Relaxed structures from a DFT study of an adlayer of C2H5 on Cu(111)

They can include metastable forms and reference structures, such as a clean host or a free molecule. Learned potentials proposed many of the starting structures, and made any amorphous part.

A slab (C16Cu64H40), relaxed in rev-vdW-DF2 with the first 32 atoms held:
120
Lattice="10.2041 0 0 -5.102 8.837 0 0 0 22.5" pbc="T T F"
Cu 1.276 0.736 6
Cu 3.826 0.736 6
Cu 6.378 0.736 6
Cu 8.929 0.736 6
Cu 0 2.946 6
Cu 2.551 2.946 6
Cu 5.102 2.946 6
Cu 7.653 2.946 6
Cu -1.276 5.155 6
Cu 1.275 5.155 6
Cu 3.826 5.155 6
Cu 6.378 5.155 6
Cu -2.551 7.364 6
Cu 0 7.364 6
Cu 2.551 7.364 6
Cu 5.102 7.364 6
Cu 0 0 8.083
Cu 2.551 0 8.083
Cu 5.102 0 8.083
Cu 7.653 0 8.083
Cu -1.276 2.209 8.083
Cu 1.275 2.209 8.083
Cu 3.826 2.209 8.083
Cu 6.378 2.209 8.083
Cu -2.551 4.418 8.083
Cu 0 4.418 8.083
Cu 2.551 4.418 8.083
Cu 5.102 4.418 8.083
Cu -3.827 6.628 8.083
Cu -1.276 6.628 8.083
Cu 1.276 6.628 8.083
Cu 3.826 6.628 8.083
Cu -0.015 1.468 10.125
Cu 2.523 1.469 10.129
Cu -1.281 3.663 10.142
Cu 3.816 3.679 10.121
Cu 5.091 5.915 10.133
Cu -1.305 8.101 10.13
Cu 3.828 8.075 10.143
Cu 5.098 1.5 10.171
Cu 7.608 1.511 10.163
Cu 1.261 3.708 10.184
Cu -2.574 5.909 10.175
Cu -0.015 5.889 10.154
Cu 2.503 5.905 10.153
Cu 1.249 8.135 10.167
Cu 6.351 3.709 10.252
Cu -3.857 8.088 10.296
Cu 8.886 0.702 12.076
Cu 3.793 0.75 12.131
Cu -1.28 5.105 12.137
Cu 3.784 5.148 12.073
Cu 0.018 2.911 12.215
Cu 2.556 2.937 12.179
Cu 6.262 5.302 12.249
Cu -0.014 7.341 12.169
Cu 2.511 7.411 12.187
Cu 1.263 0.803 12.261
Cu 6.316 0.778 12.306
Cu 7.709 2.991 12.303
Cu 5.003 2.964 12.352
Cu 1.277 5.201 12.363
Cu -2.439 7.434 12.357
Cu 4.918 7.349 12.576
C 0.484 1.473 14.034
H 2.72 3.431 14.015
C 3.832 3.494 14.018
H -0.166 7.834 14.038
H 3.796 0.282 14.131
H -0.012 0.49 14.061
H -0.371 2.169 14.086
H 4.007 4.58 14.102
H -1.732 4.929 14.117
H -2.982 6.158 14.066
C 6.14 6.31 14.126
H 2.38 7.63 14.11
C -1.265 8.009 14.069
H 7.778 1.111 14.204
C -2.112 3.893 14.154
H 7.001 4.016 14.173
H -4.113 7.411 14.242
C 3.465 7.416 14.199
C 6.68 1.12 14.257
H 0.493 4.086 14.321
C 0.812 5.135 14.341
H 3.507 6.333 14.333
H 6.41 2.171 14.36
H -0.107 5.724 14.418
H 2.168 0.969 15.333
C 1.299 1.633 15.307
C 4.241 2.853 15.341
H 3.951 1.802 15.369
C 5.706 5.678 15.448
C -1.703 7.484 15.446
H 8.788 0.309 15.55
C 6.235 0.398 15.517
H 1.654 2.658 15.459
C -1.679 3.349 15.52
H 6.06 4.651 15.54
H -1.676 6.388 15.528
H 1.263 8.148 15.493
C 3.935 8.083 15.493
H 5.311 2.909 15.556
H 2.606 4.934 15.625
C 1.6 5.369 15.622
H 4.628 5.666 15.639
H 8.308 2.285 15.669
H -0.616 3.506 15.732
H -2.714 7.805 15.719
H 5.013 8.004 15.668
H 5.192 0.586 15.761
H 1.702 6.43 15.872
H 0.673 1.384 16.185
H 3.724 3.345 16.186
H -1.022 7.865 16.226
H -2.23 3.894 16.312
H 6.157 6.232 16.291
H 6.82 0.765 16.383
H 3.447 7.594 16.355
H 1.056 4.907 16.471

A slab (C16Cu64H40), relaxed in rev-vdW-DF2 with the first 32 atoms held:
120
Lattice="10.2041 0 0 -5.102 8.837 0 0 0 22.5" pbc="T T F"
Cu 1.276 0.736 6
Cu 3.826 0.736 6
Cu 6.378 0.736 6
Cu 8.929 0.736 6
Cu 0 2.946 6
Cu 2.551 2.946 6
Cu 5.102 2.946 6
Cu 7.653 2.946 6
Cu -1.276 5.155 6
Cu 1.275 5.155 6
Cu 3.826 5.155 6
Cu 6.378 5.155 6
Cu -2.551 7.364 6
Cu 0 7.364 6
Cu 2.551 7.364 6
Cu 5.102 7.364 6
Cu 0 0 8.083
Cu 2.551 0 8.083
Cu 5.102 0 8.083
Cu 7.653 0 8.083
Cu -1.276 2.209 8.083
Cu 1.275 2.209 8.083
Cu 3.826 2.209 8.083
Cu 6.378 2.209 8.083
Cu -2.551 4.418 8.083
Cu 0 4.418 8.083
Cu 2.551 4.418 8.083
Cu 5.102 4.418 8.083
Cu -3.827 6.628 8.083
Cu -1.276 6.628 8.083
Cu 1.276 6.628 8.083
Cu 3.826 6.628 8.083
Cu 2.545 1.48 10.127
Cu 7.647 1.48 10.127
Cu 1.235 3.689 10.133
Cu 6.337 3.689 10.133
Cu -2.557 5.899 10.127
Cu 2.545 5.899 10.127
Cu -3.867 8.108 10.133
Cu 1.235 8.108 10.133
Cu -0.05 1.5 10.2
Cu 5.052 1.5 10.2
Cu -1.269 3.712 10.188
Cu 3.834 3.712 10.188
Cu -0.05 5.919 10.2
Cu 5.052 5.919 10.2
Cu -1.269 8.131 10.188
Cu 3.834 8.131 10.188
Cu 1.255 0.742 12.118
Cu 6.357 0.742 12.118
Cu 2.529 2.944 12.107
Cu 7.631 2.944 12.107
Cu 1.255 5.16 12.118
Cu 6.357 5.16 12.118
Cu -2.573 7.362 12.107
Cu 2.529 7.362 12.107
Cu 3.771 0.766 12.393
Cu 8.873 0.766 12.393
Cu -0.01 2.978 12.375
Cu 5.092 2.978 12.375
Cu -1.332 5.184 12.394
Cu 3.771 5.184 12.394
Cu -0.01 7.397 12.375
Cu 5.092 7.397 12.375
H 1.864 0.146 14.068
H 6.966 0.146 14.068
H 1.719 2.33 14.109
H 6.821 2.33 14.11
H 1.864 4.564 14.068
H 6.967 4.564 14.068
H -3.383 6.748 14.109
H 1.719 6.749 14.109
C 2.952 0.252 14.192
C 8.054 0.252 14.192
C 0.637 2.448 14.225
C 5.739 2.448 14.225
C -2.15 4.67 14.192
C 2.952 4.67 14.192
C 0.637 6.867 14.225
C 5.739 6.866 14.225
H 0.242 1.429 14.331
H 5.344 1.429 14.331
H -1.778 3.641 14.303
H 3.324 3.642 14.303
H 0.242 5.847 14.331
H 5.344 5.847 14.331
H -1.778 8.06 14.303
H 3.324 8.06 14.303
C 3.176 0.998 15.504
C 8.278 0.998 15.504
H 2.887 2.053 15.463
H 7.989 2.053 15.463
C 0.404 3.207 15.524
C 5.506 3.207 15.524
H 0.725 4.253 15.483
H 5.827 4.253 15.483
C -1.926 5.417 15.504
C 3.176 5.417 15.504
H -2.215 6.471 15.463
H 2.887 6.472 15.463
C 0.404 7.626 15.524
C 5.506 7.626 15.524
H -4.377 8.672 15.482
H 0.724 8.672 15.483
H 4.209 0.958 15.854
H 9.311 0.959 15.853
H -0.636 3.197 15.854
H 4.466 3.198 15.855
H -0.893 5.377 15.853
H 4.209 5.377 15.854
H -0.636 7.616 15.854
H 4.466 7.616 15.854
H 2.557 0.536 16.297
H 7.66 0.536 16.297
H 0.993 2.73 16.332
H 6.095 2.73 16.332
H -2.545 4.954 16.297
H 2.557 4.955 16.297
H -4.109 7.149 16.332
H 0.993 7.149 16.332

A slab (C16Cu64H40), relaxed in rev-vdW-DF2 with the first 32 atoms held:
120
Lattice="10.2041 0 0 -5.102 8.837 0 0 0 22.5" pbc="T T F"
Cu 1.276 0.736 6
Cu 3.826 0.736 6
Cu 6.378 0.736 6
Cu 8.929 0.736 6
Cu 0 2.946 6
Cu 2.551 2.946 6
Cu 5.102 2.946 6
Cu 7.653 2.946 6
Cu -1.276 5.155 6
Cu 1.275 5.155 6
Cu 3.826 5.155 6
Cu 6.378 5.155 6
Cu -2.551 7.364 6
Cu 0 7.364 6
Cu 2.551 7.364 6
Cu 5.102 7.364 6
Cu 0 0 8.083
Cu 2.551 0 8.083
Cu 5.102 0 8.083
Cu 7.653 0 8.083
Cu -1.276 2.209 8.083
Cu 1.275 2.209 8.083
Cu 3.826 2.209 8.083
Cu 6.378 2.209 8.083
Cu -2.551 4.418 8.083
Cu 0 4.418 8.083
Cu 2.551 4.418 8.083
Cu 5.102 4.418 8.083
Cu -3.827 6.628 8.083
Cu -1.276 6.628 8.083
Cu 1.276 6.628 8.083
Cu 3.826 6.628 8.083
Cu -0.014 1.47 10.124
Cu 2.523 1.471 10.129
Cu -1.281 3.666 10.141
Cu 3.817 3.682 10.121
Cu 5.092 5.918 10.133
Cu -1.304 8.104 10.13
Cu 3.828 8.078 10.143
Cu 5.098 1.503 10.171
Cu 7.609 1.514 10.164
Cu 1.262 3.711 10.182
Cu -2.573 5.912 10.175
Cu -0.015 5.892 10.154
Cu 2.504 5.907 10.153
Cu 1.249 8.138 10.166
Cu 6.351 3.712 10.252
Cu -3.856 8.091 10.296
Cu 8.888 0.706 12.076
Cu 3.794 0.755 12.132
Cu -1.279 5.11 12.137
Cu 3.786 5.153 12.073
Cu 0.02 2.917 12.209
Cu 2.558 2.942 12.178
Cu 6.264 5.31 12.249
Cu -0.013 7.347 12.17
Cu 2.513 7.416 12.186
Cu 1.264 0.808 12.261
Cu 6.318 0.785 12.305
Cu 7.71 2.998 12.303
Cu 5.005 2.971 12.352
Cu 1.278 5.208 12.361
Cu -2.438 7.441 12.357
Cu 4.92 7.356 12.576
C 0.481 1.492 14.028
H 2.722 3.446 14.013
C 3.835 3.51 14.016
H -0.163 7.849 14.037
H 3.799 0.298 14.128
H -0.037 0.522 14.062
H -0.36 2.206 14.078
H 4.008 4.597 14.099
H -1.731 4.946 14.115
H -2.98 6.175 14.065
C 6.142 6.328 14.125
H 2.382 7.647 14.109
C -1.261 8.024 14.067
H 7.779 1.131 14.202
C -2.112 3.91 14.153
H 7.001 4.032 14.172
H -4.111 7.43 14.239
C 3.466 7.432 14.198
C 6.68 1.138 14.254
H 0.497 4.103 14.321
C 0.814 5.153 14.341
H 3.508 6.35 14.333
H 6.408 2.189 14.355
H -0.106 5.74 14.417
H 2.168 0.98 15.322
C 1.301 1.646 15.299
C 4.244 2.873 15.342
H 3.953 1.822 15.373
C 5.708 5.698 15.448
C -1.701 7.5 15.445
C 6.236 0.418 15.515
H 1.659 2.669 15.452
C -1.678 3.366 15.519
H 6.065 4.671 15.542
H -1.674 6.405 15.528
C 3.937 8.101 15.491
H 1.27 8.169 15.495
H 8.783 0.324 15.552
H 5.313 2.928 15.556
H 2.608 4.954 15.624
C 1.602 5.387 15.621
H 4.63 5.682 15.637
H 8.313 2.301 15.667
H -0.615 3.526 15.731
H -2.713 7.822 15.717
H 5.016 8.027 15.664
H 5.191 0.6 15.756
H 1.701 6.449 15.871
H 0.677 1.398 16.179
H 3.727 3.368 16.185
H -1.021 7.883 16.225
H -2.23 3.908 16.311
H 6.157 6.254 16.29
H 6.817 0.791 16.381
H 3.454 7.606 16.354
H 1.059 4.924 16.47

A slab (C18Cu64H45), relaxed in rev-vdW-DF2 with the first 32 atoms held:
127
Lattice="10.2041 0 0 -5.102 8.837 0 0 0 22.5" pbc="T T F"
Cu 1.276 0.736 6
Cu 3.826 0.736 6
Cu 6.378 0.736 6
Cu 8.929 0.736 6
Cu 0 2.946 6
Cu 2.551 2.946 6
Cu 5.102 2.946 6
Cu 7.653 2.946 6
Cu -1.276 5.155 6
Cu 1.275 5.155 6
Cu 3.826 5.155 6
Cu 6.378 5.155 6
Cu -2.551 7.364 6
Cu 0 7.364 6
Cu 2.551 7.364 6
Cu 5.102 7.364 6
Cu 0 0 8.083
Cu 2.551 0 8.083
Cu 5.102 0 8.083
Cu 7.653 0 8.083
Cu -1.276 2.209 8.083
Cu 1.275 2.209 8.083
Cu 3.826 2.209 8.083
Cu 6.378 2.209 8.083
Cu -2.551 4.418 8.083
Cu 0 4.418 8.083
Cu 2.551 4.418 8.083
Cu 5.102 4.418 8.083
Cu -3.827 6.628 8.083
Cu -1.276 6.628 8.083
Cu 1.276 6.628 8.083
Cu 3.826 6.628 8.083
Cu 5.103 1.486 10.133
Cu -0.018 5.866 10.148
Cu 2.531 5.899 10.123
Cu 5.09 5.9 10.133
Cu -3.846 8.133 10.131
Cu -1.302 8.098 10.089
Cu 1.261 8.136 10.109
Cu 3.813 8.145 10.126
Cu 2.5 1.51 10.163
Cu 1.244 3.678 10.249
Cu 3.789 3.689 10.151
Cu 6.366 3.7 10.184
Cu -2.579 5.883 10.179
Cu -0.029 1.486 10.274
Cu 7.633 1.478 10.262
Cu -1.301 3.672 10.251
Cu 3.794 0.721 12.09
Cu -0.005 7.381 12.091
Cu 2.516 7.404 12.1
Cu 5.061 7.379 12.113
Cu 5.045 2.953 12.171
Cu 3.8 5.219 12.161
Cu 1.334 5.256 12.243
Cu -2.563 7.397 12.156
Cu 1.336 0.669 12.329
Cu 7.496 2.951 12.325
Cu 6.272 5.247 12.297
Cu -1.299 5.257 12.27
Cu 6.226 0.683 12.42
Cu 8.893 0.657 12.399
Cu -0.027 2.949 12.383
Cu 2.619 2.958 12.361
H -2.953 7.31 14.038
H 0.338 7.349 14.039
H 3.933 7.326 14.048
H -1.031 8.415 13.996
H 3.37 1.402 14.132
C 3.694 2.448 14.128
H 4.796 2.365 14.072
H 4.068 5.152 14.086
C 5.168 5.271 14.103
H -4.475 8.09 14.134
H 2.386 8.079 14.108
C -3.409 8.323 14.081
C 3.461 8.318 14.111
C 0.066 8.426 14.053
H 2.128 4.231 14.247
H 5.532 4.242 14.16
H -2.763 5.088 14.24
C -1.684 5.231 14.242
C 1.659 5.212 14.237
H 6.871 1.345 14.254
H -0.025 1.36 14.281
H 1.418 2.311 14.256
H 8.311 2.302 14.264
C 0.329 2.394 14.306
C 7.22 2.381 14.263
H -1.25 4.231 14.285
H 0.58 5.045 14.256
C 5.51 5.948 15.431
C 8.876 0.013 15.521
C 2.086 0.055 15.45
C 5.502 0.092 15.461
C 3.385 3.006 15.526
C -1.286 6.016 15.471
C 2.095 5.976 15.461
H 3.172 6.125 15.533
H -1.705 7.021 15.514
H 3.159 0.189 15.598
H 5.123 1.1 15.635
C 6.768 2.996 15.58
H -0.21 6.11 15.615
H 6.579 6.087 15.59
H 5.04 6.919 15.577
H 1.623 6.952 15.579
H 6.567 0.107 15.697
H 9.945 0.098 15.726
H 1.616 1.015 15.662
H 8.439 0.992 15.724
C -0.03 2.972 15.677
H 5.688 3.112 15.687
H 3.782 4.009 15.693
H 2.321 3.04 15.766
H 7.219 3.968 15.787
H -1.102 3.049 15.874
H 0.401 3.958 15.867
H -3.349 8.193 16.24
H -0.076 8.272 16.211
H 3.837 2.352 16.296
H 5.162 5.307 16.264
H 3.369 8.152 16.277
H 7.07 2.326 16.41
H 1.815 5.387 16.359
H -1.659 5.483 16.371
H 0.362 2.3 16.467
